Relaxed structures: Hf3Au on amorphous HfO2

The learned potential PET-MAD made the oxide and the electrode by melting and quenching. DFT then relaxed the atoms toward forces of 0.1 eV/Å.

A periodic stack of oxide and electrode (Au15Hf85O84), relaxed in r2SCAN:
184
Lattice="10.5 0 0 0 10.5 0 0 0 26.3091" pbc="T T T"
O 9.199 3.119 0.078
Hf 4.085 5.669 0.234
Hf 5.731 0.194 0.27
Hf 7.044 6.975 0.81
O 7.143 9.094 0.83
O 0.216 7.73 0.981
O 1.616 2.353 1.054
O 5.834 5.503 1.448
O 0.96 4.907 1.477
O 9.266 0.705 1.593
O 4.738 9.619 1.662
O 2.099 10.056 1.744
O 3.675 7.042 1.806
Hf 0.069 9.535 1.975
O 6.299 1.092 2.113
O 3.494 4.525 2.06
Hf 0.148 6.372 2.508
O 8.692 6.12 2.678
Hf 2.006 3.367 2.781
O 6.396 7.461 2.857
Hf 3.347 8.86 2.947
Hf 6.828 9.502 2.876
O 8.883 8.826 3.031
O 10.48 3.188 3.124
Hf 4.822 5.769 3.169
O 1.235 8.029 3.237
Hf 9.111 1.719 3.404
O 3.003 1.638 3.497
Hf 5.008 1.661 3.576
O 0.107 0.182 3.747
O 5.218 3.693 3.822
O 5.158 10.062 4.106
O 7.799 0.396 4.205
O 8.095 3.232 4.311
O 0.75 5.605 4.293
Hf 7.928 6.834 4.421
O 3.65 7.093 4.459
O 2.518 9.628 4.709
O 6.115 5.82 4.884
O 1.837 3.238 4.993
O 7.238 8.639 5.006
Hf 10.165 3.946 5.07
Hf 9.223 9.605 5.136
Hf 1.544 0.913 5.179
O 9.78 7.649 5.154
Hf 1.428 7.603 5.325
O 5.733 1.743 5.447
O 10.108 1.856 5.361
Hf 6.529 3.783 5.467
O 8.625 5.269 5.683
Hf 6.148 10.204 5.996
O 0.499 9.8 6.17
Hf 4.417 6.653 6.402
O 2.316 5.947 6.475
O 4.502 4.395 6.627
O 4.987 8.663 6.64
O 8.081 10.239 6.759
Hf 2.5 3.871 6.908
O 0.216 4.089 7.058
O 1.912 1.786 7.241
Hf 8.901 5.139 7.747
Au 7.549 2.802 8.025
Hf 1.02 9.469 8.131
Au 6.783 6.732 8.344
Hf 0.055 2.388 8.539
Hf 1.847 6.642 8.488
Hf 4.091 8.867 8.537
Hf 5.472 4.425 8.572
Hf 8.114 0.024 8.729
Au 5.553 0.821 9.123
Hf 2.744 1.146 9.294
Hf 9.61 7.816 9.545
Au 2.546 4.136 9.672
Hf 9.911 5.122 10.523
Hf 4.211 6.485 10.611
Hf 6.733 8.203 10.617
Hf 10.313 0.143 10.709
Hf 8.463 2.552 10.69
Hf 1.939 8.566 10.725
Hf 4.827 2.843 11.012
Hf 6.846 5.279 11.495
Hf 4.613 10.105 11.522
Hf 1.071 2.848 11.575
Au 2.093 0.517 12.545
Hf 9.091 7.454 12.546
Hf 7.641 10.362 12.491
Hf 1.4 5.961 12.622
Au 3.741 4.6 12.804
Au 6.822 2.636 12.925
Au 3.575 7.931 13.082
Hf 9.312 4.213 13.223
Hf 6.25 7.788 13.565
Hf 4.126 1.744 13.887
Hf 0.983 8.829 13.888
Hf 9.873 1.262 13.963
Au 7.68 5.889 14.926
Hf 5.191 4.476 15.034
Hf 10.406 6.415 15.111
Hf 2.022 3.849 15.2
Hf 8.77 9.172 15.172
Hf 6.948 1.293 15.308
Hf 4.378 9.626 15.502
Hf 1.745 0.577 15.605
Hf 2.836 6.803 15.553
Au 9.383 3.45 16.096
Au 5.632 6.777 16.667
Hf 4.281 2.106 16.759
Hf 0.614 8.482 17.013
Au 6.77 9.628 17.039
Hf 9.477 0.85 17.309
Hf 6.959 3.582 17.482
Au 1.292 2.553 17.664
Hf 3.77 4.916 17.77
Hf 0.452 5.365 17.839
Hf 8.304 7.178 17.758
Au 2.958 10.331 18.033
Hf 4.842 8.317 18.759
Au 2.251 7.423 18.918
O 6.753 2.588 19.249
O 8.965 0.385 19.296
O 8.08 7.291 19.808
Hf 7.007 0.646 19.91
O 0.562 5.141 19.883
Hf 4.754 2.894 19.959
O 3.508 4.6 20.013
O 6.077 9.329 20.065
O 5.328 6.92 20.209
Hf 1.565 3.442 20.26
Hf 0.057 0.246 20.542
O 3.043 2.107 20.666
Hf 9.713 6.409 20.746
O 1.966 10.227 20.949
O 0.123 2.209 20.997
O 5.327 1.129 21.123
O 5.796 4.178 21.237
O 8.772 4.7 21.219
O 10.308 8.652 21.164
Hf 6.807 7.895 21.358
O 7.759 1.58 21.598
Hf 4.466 5.721 21.598
Hf 1.852 8.307 21.716
Hf 3.568 0.558 21.881
Hf 7.487 3.542 22.052
O 2.752 6.558 22.186
O 7.528 9.607 22.248
O 1.547 3.706 22.363
O 8.437 7.184 22.493
O 10.222 0.366 22.551
O 0.29 6.272 22.581
O 3.616 9.12 22.58
O 5.483 7.176 22.812
Hf 0.137 2.353 23.093
Hf 9.448 8.996 23.144
O 3.917 4.531 23.212
Hf 7.162 0.733 23.515
O 3.132 1.514 23.518
O 1.023 8.706 23.534
Hf 1.901 5.288 23.597
O 6.059 2.537 23.669
O 7.636 4.732 23.688
O 8.65 2.327 23.815
Hf 9.286 5.973 24.096
O 10.416 4.141 24.152
Hf 4.443 8.291 24.325
Hf 4.206 2.977 24.469
O 8.615 10.279 24.532
O 5.674 9.964 24.561
O 9.537 7.843 24.808
O 0.702 1.779 25.049
O 3.03 6.812 24.99
O 0.678 5.991 25.267
Hf 7.38 3.662 25.361
O 2.632 4.127 25.393
O 2.889 9.339 25.426
Hf 1.114 8.025 25.456
O 5.394 4.115 25.732
O 7.193 1.493 25.792
O 5.474 7.166 25.821
Hf 9.319 1.082 25.92
O 8.102 5.642 25.958
O 4.117 1.407 26.099
Hf 0.65 3.827 26.129
O 0.332 10.038 26.207
Hf 2.222 0.596 26.27

A periodic stack of oxide and electrode (Au15Hf85O84), relaxed in r2SCAN:
184
Lattice="10.5 0 0 0 10.5 0 0 0 26.0461" pbc="T T T"
O 4.372 1.183 0.063
O 6.31 8.947 0.182
Hf 7.278 0.197 0.346
O 9.106 7.994 0.456
O 6.751 2.125 0.81
O 0.777 5.803 0.969
Hf 2.148 7.563 1.001
O 3.486 9.184 1.026
O 4.088 3.279 1.55
O 2.195 1.086 1.63
O 8.916 10.465 1.595
O 9.226 3.159 1.837
O 6.667 7.048 1.777
Hf 0.115 1.463 1.915
O 3.837 6.703 1.858
Hf 5.157 8.408 1.879
Hf 4.164 1.247 2.109
O 5.924 10.379 2.147
O 6.159 4.523 2.325
O 0.985 8.563 2.281
Hf 9.507 8.505 2.429
Hf 10.371 4.842 2.517
O 9.025 6.401 2.624
Hf 7.299 2.895 2.703
Hf 3.992 4.868 2.852
O 0.908 3.062 3.002
O 2.033 5.391 3.478
Hf 7.024 6.046 3.497
O 0.085 0.36 3.622
O 3.392 0.142 3.701
O 5.506 1.826 3.693
O 8.06 1.435 3.946
O 5.477 8.483 3.937
O 8.124 8.898 3.87
O 7.984 4.272 4.035
Hf 6.669 10.367 4.157
O 5.126 5.655 4.332
O 3.623 3.481 4.468
O 10.444 5.074 4.571
O 10.483 8.069 4.55
Hf 1.616 9.877 4.579
O 2.633 8.054 4.687
Hf 1.528 3.56 4.88
O 1.874 1.607 5.216
Hf 1.288 6.589 5.244
Hf 3.963 1.442 5.281
O 7.773 6.65 5.306
Hf 9.503 1.116 5.39
O 5.416 0.003 5.707
Hf 8.9 8.229 5.832
Hf 4.33 8.532 5.762
O 10.115 3.004 5.905
Hf 8.716 4.826 5.894
O 7.97 10.237 5.95
O 0.14 10.028 6.114
Hf 4.611 4.732 6.172
O 2.305 5.066 6.175
O 3.005 10.134 6.246
O 6.595 4.501 6.505
O 9.971 6.408 6.614
O 4.341 6.696 6.609
O 4.24 2.712 6.851
Hf 7.423 0.539 7.836
Hf 9.82 2.739 8.051
Hf 10.213 10.178 8.147
Hf 2.979 6.753 8.244
Hf 2.857 9.764 8.27
Hf 7.128 3.868 8.419
Au 5.439 8.517 8.605
Hf 9.757 5.929 8.662
Hf 3.787 2.574 8.816
Au 8.3 8.363 8.821
Au 1.37 3.887 9.469
Au 4.361 4.999 9.718
Hf 0.806 8.371 10.128
Hf 1.064 1.016 10.235
Hf 6.801 6.348 10.205
Au 8.461 1.173 10.276
Au 3.929 0.578 10.607
Hf 8.976 3.804 10.854
Hf 3.686 8.186 10.88
Hf 6.389 9.746 10.897
Hf 5.934 2.608 11.133
Hf 1.745 5.895 11.378
Au 9.352 6.669 11.579
Hf 2.74 2.954 11.989
Hf 9.136 9.461 12.132
Hf 4.591 5.326 12.438
Au 6.324 7.621 12.626
Au 10.411 1.77 12.73
Hf 1.71 10.055 12.723
Au 7.252 4.674 12.859
Hf 4.592 0.47 13.312
Hf 7.694 1.614 13.313
Hf 10.271 4.677 13.393
Hf 0.631 7.67 13.875
Hf 3.791 8.063 13.85
Au 2.402 1.933 14.521
Hf 2.5 4.923 14.477
Hf 8.394 7.091 14.514
Hf 5.041 3.1 14.561
Hf 6.547 9.389 14.76
Hf 9.527 10.179 14.973
Hf 5.412 6.108 15.313
Hf 7.839 4.239 15.527
Hf 10.367 2.521 15.552
Hf 2.257 9.943 15.8
Hf 7.159 1.409 16.224
Hf 10.472 5.608 16.2
Au 2.369 7.179 16.209
Au 10.202 8.367 16.886
Au 4.56 0.626 17.046
Au 3.832 4.932 17.248
Hf 2.391 2.663 17.294
Hf 7.497 6.459 17.405
Hf 4.687 8.185 17.371
Hf 7.695 9.339 17.661
Hf 0.282 0.418 17.971
Hf 8.993 3.41 18.079
Hf 5.932 3.461 18.166
O 9.405 1.571 19.059
O 1.919 2.335 19.283
O 4.423 7.403 19.388
O 7.385 9.819 19.684
Hf 3.646 1.05 19.757
O 5.496 2.042 19.756
Hf 3.832 5.588 19.9
Hf 7.525 1.301 19.961
O 0.895 0.167 20.092
O 9.743 4.005 20.058
O 5.684 4.545 20.117
O 1.91 5.605 20.344
Hf 5.789 8.638 20.277
Hf 7.799 4.922 20.423
Hf 0.255 2.287 20.487
O 7.151 6.909 20.452
O 4.271 9.903 20.479
O 9.688 7.754 21.017
O 9.238 0.996 21.474
Hf 0.048 9.539 21.522
O 3.528 2.148 21.623
Hf 0.567 6.276 21.583
Hf 5.421 2.986 21.667
O 7.473 3.404 21.67
O 6.435 1.06 21.769
O 1.571 8.098 21.809
O 4.044 4.598 22.127
O 9.025 5.534 22.216
Hf 8.009 7.432 22.267
O 6.266 8.633 22.305
O 0.803 2.571 22.369
O 8.812 9.355 22.739
O 6.57 5.762 22.917
Hf 7.842 0.691 23.085
Hf 2.547 3.35 23.109
O 1.461 5.189 23.064
O 4.007 7.382 23.121
O 0.656 10.109 23.419
O 5.91 3.025 23.72
Hf 7.776 4.254 23.7
Hf 2.222 8.184 23.737
O 8.718 2.447 23.837
Hf 4.761 5.677 23.827
O 0.106 7.285 23.779
Hf 0.139 1.745 24.217
Hf 5.451 8.836 24.193
O 2.322 1.679 24.292
O 7.838 7.828 24.331
O 3.573 9.593 24.343
O 6.389 0.162 24.422
O 3.706 4.119 24.74
Hf 9.734 8.885 24.753
O 0.63 3.562 24.89
O 8.837 0.198 24.959
Hf 0.509 5.508 24.955
O 8.917 5.388 25.077
O 2.338 6.68 25.163
O 5.444 7.021 25.197
O 6.471 4.742 25.417
O 1.271 8.94 25.599
Hf 5.18 3.083 25.72
Hf 2.482 0.279 25.751
Hf 7.389 6.679 25.916
O 0.477 0.99 26.023

A periodic stack of oxide and electrode (Au15Hf85O84), relaxed in r2SCAN:
184
Lattice="10.5 0 0 0 10.5 0 0 0 25.4876" pbc="T T T"
O 6.248 0.182 0.159
O 1.356 0.356 0.34
Hf 3.237 9.801 0.276
Hf 0.691 3.87 0.705
O 9.422 4.947 0.816
O 7.295 2.304 0.893
O 6.761 4.803 0.904
Hf 6.452 8.833 0.907
O 1.687 5.699 1.09
O 9.919 2.413 1.448
O 4.265 5.693 1.391
O 7.542 7.149 1.414
Hf 10.257 0.394 1.677
O 4.798 2.708 1.683
Hf 1.117 7.612 1.663
O 4.147 0.296 1.803
Hf 8.267 3.703 2.046
O 2.603 8.841 2.002
O 10.088 8.815 1.998
Hf 6.136 1.079 2.113
O 2.115 3.375 2.079
O 5.235 8.095 2.362
Hf 6.019 6.214 2.466
O 7.331 9.866 2.506
O 1.406 0.696 2.826
Hf 3.177 1.795 3.017
Hf 2.934 5.097 2.967
O 7.415 2.148 3.426
O 2.039 6.956 3.367
O 9.653 4.288 3.46
O 6.944 4.694 3.579
O 9.574 0.321 3.682
Hf 8.852 8.72 3.744
Hf 3.764 8.463 3.762
O 5.039 1.386 3.939
O 3.935 3.615 4.028
O 4.495 6.243 3.984
O 9.811 6.879 3.976
O 7.338 7.266 4.138
O 3.079 10.305 4.527
Hf 5.887 3.164 4.642
O 1.828 2.309 4.715
O 1.735 4.887 4.731
Hf 1.059 0.25 4.81
Hf 8.456 5.606 4.836
O 0.469 8.849 4.832
O 5.37 9.097 4.875
Hf 0.116 3.486 5.088
Hf 8.355 1.243 5.231
Hf 1.032 6.889 5.285
O 8.518 3.342 5.49
O 3.013 7.712 5.627
O 8.3 9.496 5.563
Hf 4.8 0.269 5.89
O 10.257 1.464 5.905
O 6.415 1.683 5.971
O 10.159 5.464 6.059
Hf 4.478 6.143 6.11
Hf 2.941 3.692 6.234
O 5.187 4.251 6.191
Hf 6.633 8.091 6.209
O 3.708 1.876 6.6
O 7.647 6.303 6.576
O 0.899 3.472 7.008
Hf 2.869 8.469 7.686
Hf 8.718 9.717 7.784
Hf 6.952 1.712 8.03
Hf 10.33 1.953 8.106
Hf 0.209 5.213 8.125
Au 2.731 5.784 8.255
Hf 3.43 1.021 8.499
Hf 7.758 6.169 8.619
Au 0.961 10.079 8.732
Hf 5.866 9.685 8.759
Au 5.159 7.008 8.909
Au 8.378 3.644 9.221
Hf 4.971 4.264 9.523
Au 2.276 3.303 9.759
Hf 0.233 7.864 10.246
Hf 8.337 0.592 10.463
Hf 3.624 9.073 10.533
Hf 7.645 8.111 10.711
Hf 5.412 1.456 10.778
Hf 10.375 4.183 11.049
Hf 2.481 6.003 11.072
Hf 1.573 0.995 11.159
Hf 7.215 4.178 11.74
Hf 5.19 6.584 11.904
Hf 4.25 3.755 12.379
Au 9.744 1.847 12.529
Hf 6.163 9.433 12.73
Hf 2.032 8.574 12.779
Hf 9.51 9.42 12.802
Au 3.708 0.652 12.895
Hf 0.188 6.511 13.024
Au 1.52 3.739 13.258
Hf 7.834 6.803 13.356
Hf 6.998 1.849 13.575
Hf 9.194 4.002 14.164
Hf 3.049 5.946 14.4
Hf 0.935 1.015 14.546
Hf 6.177 4.552 14.728
Au 5.342 7.504 14.875
Hf 4.059 2.278 15.127
Au 6.039 0.072 15.325
Au 8.185 8.797 15.308
Hf 3.438 9.715 15.264
Hf 0.72 8.511 15.351
Au 9.278 6.142 15.885
Au 1.676 3.419 16.138
Au 9.222 0.839 16.514
Hf 6.725 2.481 17.023
Hf 1.281 6.043 16.991
Hf 4.085 4.622 17.119
Hf 9.641 3.475 17.166
Hf 6.877 6.526 17.171
Hf 3.98 7.646 17.416
Hf 1.722 0.815 17.471
Au 4.449 0.484 17.654
Hf 9.64 8.872 17.774
Hf 6.806 9.589 17.82
O 0.979 9.859 18.905
O 6.371 2.902 18.982
O 9.946 3.88 19.128
O 3.707 4.037 19.121
O 1.324 5.99 19.069
O 7.298 5.971 19.056
O 1.654 2.03 19.362
O 3.481 7.802 19.508
Hf 7.917 4.121 19.59
O 9.697 7.964 19.628
Hf 1.507 4.085 19.712
Hf 1.262 7.888 19.816
Hf 4.633 2.256 19.864
O 6.932 9.675 20.019
Hf 4.484 5.834 20.127
Hf 7.752 7.632 20.148
Hf 4.763 9.337 20.189
Hf 1.214 0.519 20.646
O 3.548 0.485 20.567
O 9.776 0.532 20.972
O 5.917 4.643 20.955
O 5.621 7.393 21.027
Hf 7.782 0.813 21.105
O 8.041 2.841 21.236
O 2.908 5.263 21.197
O 5.792 1.401 21.336
O 8.587 5.552 21.286
O 2.009 9.176 21.287
O 0.728 4.094 21.705
O 0.618 7.187 21.716
O 3.781 2.863 21.753
O 7.843 8.183 22.152
O 5.082 9.603 22.338
O 1.846 1.501 22.389
Hf 7.197 4.313 22.487
Hf 4.058 0.919 22.622
Hf 10.195 5.616 22.599
Hf 2.5 3.971 22.832
O 7.752 0.175 22.994
Hf 5.739 7.853 23.055
Hf 1.819 8.21 23.058
O 3.715 7.268 23.224
O 0.273 9.619 23.364
O 6.456 5.889 23.686
Hf 8.886 8.967 23.665
O 8.802 4.685 23.76
O 1.623 5.774 23.763
O 2.865 10.032 23.764
O 6.638 2.929 23.895
Hf 0.793 1.049 24.006
O 9.589 1.969 24.003
O 9.602 7.112 24.187
O 3.922 4.568 24.347
O 4.22 1.815 24.442
Hf 7.848 1.351 24.641
O 1.447 3.09 24.555
O 7.205 8.162 24.608
Hf 8.016 6.071 25.109
Hf 3.305 6.367 25.065
Hf 5.199 3.326 25.324
O 1.923 8.019 25.255
O 4.652 8.268 25.324
O 9.02 10.298 25.45

A periodic stack of oxide and electrode (Au15Hf85O84), relaxed in r2SCAN:
184
Lattice="10.5 0 0 0 10.5 0 0 0 25.4895" pbc="T T T"
O 9.251 0.686 0.183
O 4.445 0.837 0.179
Hf 2.964 2.322 0.159
O 8.837 8.737 0.163
Hf 5.309 4.735 0.365
O 1.079 1.74 0.596
Hf 7.312 7.382 0.602
Hf 3.48 7.605 0.638
O 9.156 6.271 0.997
O 6.942 0.147 1.109
O 1.658 6.702 1.052
O 8.928 3.222 1.225
O 2.724 3.964 1.21
O 5.402 8.28 1.158
O 3.058 9.302 1.635
O 0.467 9.804 1.643
Hf 7.099 2.264 1.813
O 6.764 5.685 1.769
O 4.189 6.013 1.795
Hf 4.983 10.23 1.862
O 5.285 3.461 1.976
Hf 8.958 9.81 2.033
O 3.175 1.367 2.416
Hf 8.856 4.888 2.461
O 7.739 8.236 2.521
Hf 2.093 5.449 2.642
O 0.266 4.44 2.961
Hf 1.845 10.48 2.953
O 8.489 0.93 3.051
O 5.769 1.295 3.131
O 7.602 3.493 3.295
Hf 5.542 5.801 3.449
Hf 4.205 2.75 3.61
O 4.823 9.631 3.812
O 9.664 9.174 3.964
O 0.607 1.157 4.065
O 2.591 3.939 4.089
O 3.578 6.334 4.135
O 7.979 5.767 4.19
O 1.031 6.65 4.177
Hf 7.905 7.832 4.498
O 2.245 9.312 4.507
Hf 0.718 3.096 4.635
O 5.482 4.188 4.619
O 5.917 7.389 4.598
Hf 9.09 0.718 5.012
O 9.347 2.817 5.121
Hf 4.005 8.232 5.127
Hf 5.67 0.422 5.239
O 4.173 1.684 5.232
Hf 0.64 8.261 5.272
O 7.246 1.682 5.407
Hf 7.428 3.658 5.383
O 7.548 9.637 5.512
Hf 2.447 5.827 5.856
O 0.707 4.606 6.095
O 9.198 7.419 6.061
O 4.746 9.569 6.469
O 10.136 10.02 6.494
O 3.883 6.99 6.768
O 8.327 4.503 7.047
O 1.065 7.273 7.01
Au 4.506 4.011 7.163
Hf 9.942 5.769 7.226
Hf 8.434 8.999 7.476
Hf 1.892 3.057 7.598
Au 6.036 1.957 8.369
Hf 0.135 0.342 8.463
Hf 5.114 9.699 8.47
Hf 4.203 6.353 8.664
Hf 6.97 4.708 8.756
Au 2.818 0.844 8.959
Hf 9.503 2.984 9.012
Au 6.823 7.519 9.01
Hf 1.217 7.869 9.049
Au 1.448 5.135 9.256
Hf 7.751 0.452 9.72
Au 9.196 6.066 9.798
Hf 4.3 3.562 9.978
Au 3.512 8.483 10.351
Hf 9.288 8.73 10.586
Hf 1.593 2.931 10.828
Hf 4.432 0.66 11.282
Hf 9.942 1.351 11.519
Hf 6.785 2.629 11.54
Hf 5.861 5.538 11.471
Hf 6.19 8.746 11.504
Hf 2.826 6.001 11.741
Hf 9.139 4.314 11.922
Au 0.242 6.63 12.219
Hf 1.406 9.209 12.201
Au 7.929 7.028 12.725
Au 2.29 1.2 12.818
Hf 4.289 3.445 12.967
Hf 8.085 10.393 13.037
Au 4.038 8.232 13.094
Hf 1.25 3.91 13.766
Hf 5.585 0.824 14.181
Hf 8.299 2.54 14.365
Hf 9.584 8.348 14.447
Hf 6.762 5.009 14.497
Hf 0.268 0.612 14.683
Hf 4.072 5.97 14.727
Au 9.563 5.208 14.853
Hf 1.463 6.912 14.924
Hf 6.287 8.231 15.033
Hf 2.957 9.557 15.203
Hf 2.965 2.183 15.293
Hf 8.16 0.365 16.242
Hf 5.687 2.811 16.561
Hf 0.41 2.718 16.705
Au 8.239 7.155 16.694
Au 5.331 10.066 16.876
Hf 0.488 9.012 16.961
O 7.794 2.394 17.174
Hf 2.868 4.536 17.172
Hf 8.368 4.428 17.309
Au 0.375 5.836 17.429
Hf 5.69 5.96 17.379
Hf 3.29 7.684 17.399
Hf 2.51 0.702 17.707
Hf 7.788 9.108 18.531
O 5.55 2.454 18.905
O 9.985 8.914 18.888
O 3.306 4.074 19.099
Hf 10.339 0.426 19.169
Hf 7.454 1.902 19.249
O 7.692 4.117 19.224
O 5.583 5.938 19.469
O 3.535 0.734 19.608
O 3.391 7.925 19.551
O 9.451 2.261 19.803
Hf 10.372 7.06 19.882
O 6.124 9.243 19.852
Hf 0.561 3.766 20.034
Hf 3.55 5.891 20.079
O 8.289 0.001 20.276
Hf 4.089 2.631 20.299
O 8.303 7.638 20.259
O 1.514 5.584 20.429
Hf 4.183 9.526 20.378
Hf 7.326 5.723 20.467
O 9.455 5.421 20.837
O 2.085 2.74 20.909
O 0.41 0.564 21.141
O 0.715 8.054 21.325
O 7.127 2.035 21.433
Hf 7.314 8.985 21.503
O 4.21 4.337 21.584
Hf 9.129 1.428 21.877
O 10.325 3.245 21.945
O 6.551 7.073 21.906
O 2.825 9.817 22.039
O 3.67 6.843 22.094
O 5.338 9.307 22.219
O 4.084 1.557 22.259
O 7.254 4.578 22.27
Hf 1.816 1.373 22.379
Hf 2.025 7.971 22.71
Hf 9.203 4.749 22.809
O 8.458 10.128 22.801
Hf 3.075 4.729 23.248
Hf 6.427 2.87 23.314
Hf 5.322 7.279 23.436
O 1.554 6.09 23.545
O 9.252 6.64 23.492
Hf 4.364 0.024 23.632
O 0.085 1.128 23.586
O 8.498 2.661 23.621
O 6.236 0.918 23.82
O 2.064 3.063 23.826
O 2.431 0.496 24.283
O 4.524 3.543 24.287
O 3.784 8.539 24.276
O 0.936 8.505 24.392
O 6.612 8.608 24.374
O 10.242 4.561 24.642
O 3.994 5.995 24.641
O 6.457 6.083 24.736
Hf 7.688 10.265 24.651
Hf 0.032 6.621 24.973
Hf 9.998 2.672 25.149
Hf 0.653 10.361 25.136
O 6.698 3.224 25.392

A periodic stack of oxide and electrode (Au15Hf85O84), relaxed in r2SCAN:
184
Lattice="10.5 0 0 0 10.5 0 0 0 25.7965" pbc="T T T"
Hf 5.796 3.858 0.024
Hf 2.046 4.746 0.039
Hf 4.408 10.028 0.033
Hf 1.153 1.299 0.261
Hf 10.074 8.561 0.481
O 9.629 2.008 0.614
Hf 7.654 1.093 0.69
O 7.7 5.019 0.661
O 5.674 1.911 0.892
O 1.036 9.929 0.98
O 0.04 4.514 1.263
O 8.779 9.929 1.343
O 8.743 7.319 1.366
O 0.781 7.508 1.74
O 6.297 10.019 1.715
O 6.379 7.097 1.751
O 3.756 9.188 1.783
O 2.37 5.367 1.883
O 1.315 2.183 2.025
O 5.497 4.395 1.987
O 7.733 2.605 2.207
Hf 9.77 2.989 2.524
Hf 7.182 5.401 2.629
Hf 7.678 8.575 2.605
Hf 2.017 8.852 2.731
O 3.956 1.219 2.864
Hf 5.545 2.609 2.946
Hf 0.764 5.753 2.979
O 9.138 4.809 3.311
Hf 4.989 10.051 3.325
O 1.415 0.049 3.588
Hf 2.31 2.137 3.806
O 1.094 3.828 3.914
O 7.764 6.801 4.023
O 9.331 1.833 4.106
O 1.352 7.487 4.138
O 8.942 9.338 4.107
O 6.313 1.134 4.188
O 4.039 3.184 4.324
O 6.307 8.808 4.267
O 3.605 9.002 4.324
O 6.72 3.958 4.394
Hf 10.325 0.214 4.76
O 4.81 6.055 5.047
O 0.155 5.693 5.257
Hf 7.619 2.208 5.375
Hf 8.63 5.644 5.431
O 1.18 1.815 5.489
Hf 4.588 7.852 5.741
Hf 4.848 4.282 5.896
Hf 7.694 9.079 5.879
O 8.992 3.662 6.115
O 8.576 0.464 6.226
Hf 0.851 3.819 6.168
Hf 0.758 7.53 6.176
O 9.009 7.512 6.338
O 0.353 9.538 6.296
O 2.84 4.131 6.507
O 2.739 7.611 6.566
O 5.785 9.477 6.587
O 6.21 2.739 6.706
Hf 10.088 0.302 7.908
Hf 8.548 4.089 8.196
Au 5.791 5.872 8.319
Au 0.526 5.684 8.37
Hf 8.396 7.049 8.41
Hf 5.731 8.92 8.497
Hf 3.074 4.125 8.628
Hf 2.997 7.288 8.58
Hf 5.78 2.664 8.732
Au 0.527 2.641 8.777
Au 0.548 8.549 9.345
Hf 3.199 0.881 9.578
Hf 8.282 9.648 9.914
Hf 8.356 2.038 10.229
Au 3.806 8.762 10.76
Hf 0.435 0.36 10.902
Hf 7.252 4.883 10.936
Hf 5.842 0.367 11.034
Hf 4.346 5.763 10.987
Au 1.588 6.385 11.042
Au 2.097 2.915 11.122
Hf 10.179 4.283 11.071
Hf 6.62 7.818 11.28
Hf 4.835 2.902 11.709
Hf 9.557 7.429 11.678
Hf 3.217 0.453 12.576
Hf 8.338 10.122 12.788
Hf 8.074 2.995 13.097
Hf 2.521 7.817 13.197
Hf 2.524 4.655 13.343
Au 5.301 8.985 13.424
Hf 0.514 2.423 13.462
Au 0.783 10.063 13.519
Hf 5.47 4.776 13.74
Hf 10.184 5.299 13.917
Hf 7.613 6.662 14.018
Hf 5.884 1.42 14.335
Au 3.215 2.304 14.604
Hf 10.069 8.249 15.042
Hf 9.155 0.906 15.369
Hf 3.469 9.982 15.388
Hf 7.045 9.357 15.498
Au 1.716 6.471 15.62
Hf 4.602 7.159 15.65
Au 8.739 3.707 15.736
Au 3.734 4.542 16.325
Hf 1.107 3.641 16.394
Au 1.196 0.688 16.57
Hf 6.446 4.728 16.874
Au 7.42 7.373 17.25
Hf 6.905 1.446 17.348
Hf 4.012 1.956 17.263
Hf 9.798 6.085 17.288
Hf 2.016 8.393 17.52
Hf 9.572 9.557 17.797
Hf 5.202 9.256 17.919
Hf 9.492 2.366 18.229
Hf 4.019 6.047 18.622
O 5.768 5.022 18.806
O 3.316 1.881 19.221
O 10.407 6.242 19.279
Hf 1.594 0.611 19.387
O 10.018 0.652 19.401
O 2.424 7.508 19.444
O 7.462 1.68 19.531
Hf 0.646 4.353 19.596
O 3.955 10.067 19.575
O 9.223 3.771 19.743
O 5.097 7.536 19.735
O 9.136 8.748 19.726
O 6.541 9.758 19.729
Hf 7.139 3.96 19.925
Hf 7.182 7.74 20.003
Hf 5.421 0.986 20.22
Hf 0.481 7.94 20.224
O 2.669 4.911 20.381
O 5.324 3.068 20.487
Hf 8.398 0.091 20.682
O 1.246 2.418 20.832
Hf 3.713 8.56 20.82
Hf 3.35 3.017 20.863
O 7.181 5.925 20.943
O 1.825 9.743 21.089
O 7.812 8.887 21.779
O 7.435 3.637 21.933
O 6.759 0.73 21.962
O 3.919 1.399 21.959
O 0.481 5.765 22.013
O 9.367 1.182 22.103
O 10.468 8.344 22.177
O 4.519 5.77 22.376
O 2.657 7.588 22.364
O 4.895 8.917 22.395
Hf 2.399 5.516 22.486
Hf 0.551 2.259 22.802
O 2.55 3.454 22.824
Hf 6.474 5.274 22.787
Hf 7.719 2.108 23.226
Hf 1.56 9.214 23.215
O 6.513 7.272 23.341
Hf 6.711 9.453 23.369
O 9.491 3.193 23.521
Hf 9.852 6.831 23.486
O 5.649 3.257 23.684
O 1.063 0.612 23.812
Hf 4.03 2.081 23.921
Hf 4.416 7.347 23.875
O 8.243 5.539 24.02
O 5.248 0.497 24.23
O 2.835 6.014 24.445
O 7.8 0.369 24.518
O 0.607 8.125 24.562
O 3.21 8.96 24.565
O 8.598 8.126 24.681
O 0.231 5.567 24.774
O 5.574 5.725 24.939
O 1.055 3.072 24.957
O 7.582 2.878 25.169
O 5.718 8.536 25.178
Hf 9.375 4.108 25.342
O 3.095 1.071 25.53
O 3.751 3.626 25.492
Hf 7.175 6.927 25.568
